Relaxed structures: F-43m ZnS(110) on P21/c Ba2TiO4(10-1)

4 cells of ZnS(110) on 1 of Ba2TiO4(10-1), with [1-10] along [010]; the film is strained by +0.8% and −2.3% in the plane and +1.0% along its normal. The learned potential PET-MAD placed the film on the substrate, for up to three pairs of terminations. DFT then relaxed up to 6 Å on each side of the interface, with the rest of the substrate held and the rest of the film rigid, and the same atoms of each slab alone.

The strained slab of F-43m ZnS(110) alone (40 S and 40 Zn atoms), relaxed in r2SCAN+rVV10:
80
Lattice="7.6536 0 0 0 10.497 0 0 0 30.72" pbc="T T F"
S 0.726 0.529 6.603
S 4.553 0.528 6.603
S 0.726 5.776 6.603
S 4.553 5.778 6.603
Zn 2.639 1.564 7.16
Zn 6.465 1.564 7.16
Zn 2.638 6.812 7.16
Zn 6.466 6.813 7.16
Zn 0.73 4.574 8.572
Zn 4.557 4.574 8.572
Zn 0.73 9.823 8.572
Zn 4.556 9.823 8.572
S 2.642 3.254 8.676
S 6.469 3.253 8.677
S 2.642 8.502 8.677
S 6.469 8.502 8.676
S 0.729 0.609 10.549
S 0.729 5.858 10.55
S 4.556 5.858 10.55
S 4.556 0.61 10.55
Zn 2.643 1.93 10.593
Zn 6.47 1.929 10.594
Zn 2.643 7.178 10.594
Zn 6.471 7.178 10.593
S 2.644 3.253 12.485
S 6.471 3.253 12.485
Zn 0.73 4.566 12.485
Zn 4.557 4.566 12.485
S 2.644 8.502 12.485
S 6.471 8.502 12.485
Zn 0.73 9.814 12.485
Zn 4.557 9.814 12.485
S 0.73 0.629 14.402
S 4.557 0.629 14.402
Zn 2.644 1.941 14.402
Zn 6.471 1.941 14.402
S 0.73 5.878 14.402
S 4.557 5.878 14.402
Zn 2.644 7.19 14.402
Zn 6.471 7.19 14.402
S 2.644 3.253 16.32
S 6.471 3.253 16.32
Zn 0.73 4.566 16.32
Zn 4.557 4.566 16.32
S 2.644 8.502 16.32
S 6.471 8.502 16.32
Zn 0.73 9.814 16.32
Zn 4.557 9.814 16.32
S 0.73 0.629 18.238
S 4.557 0.629 18.238
Zn 2.644 1.941 18.238
Zn 6.471 1.941 18.238
S 0.73 5.878 18.238
S 4.557 5.878 18.238
Zn 2.644 7.19 18.238
Zn 6.471 7.19 18.238
Zn 0.73 4.556 20.127
Zn 4.557 4.556 20.127
Zn 0.73 9.805 20.127
Zn 4.557 9.805 20.127
S 2.643 3.234 20.175
S 6.47 3.234 20.175
S 2.643 8.483 20.175
S 6.47 8.483 20.175
S 0.729 0.63 22.047
S 4.556 0.63 22.047
S 0.729 5.879 22.047
S 4.556 5.879 22.047
Zn 2.643 1.95 22.149
Zn 6.47 1.95 22.149
Zn 2.643 7.199 22.149
Zn 6.47 7.199 22.149
Zn 0.725 4.19 23.56
Zn 4.552 4.19 23.56
Zn 0.725 9.438 23.56
Zn 4.552 9.438 23.56
S 2.64 3.153 24.117
S 6.467 3.153 24.117
S 2.64 8.402 24.117
S 6.467 8.402 24.117
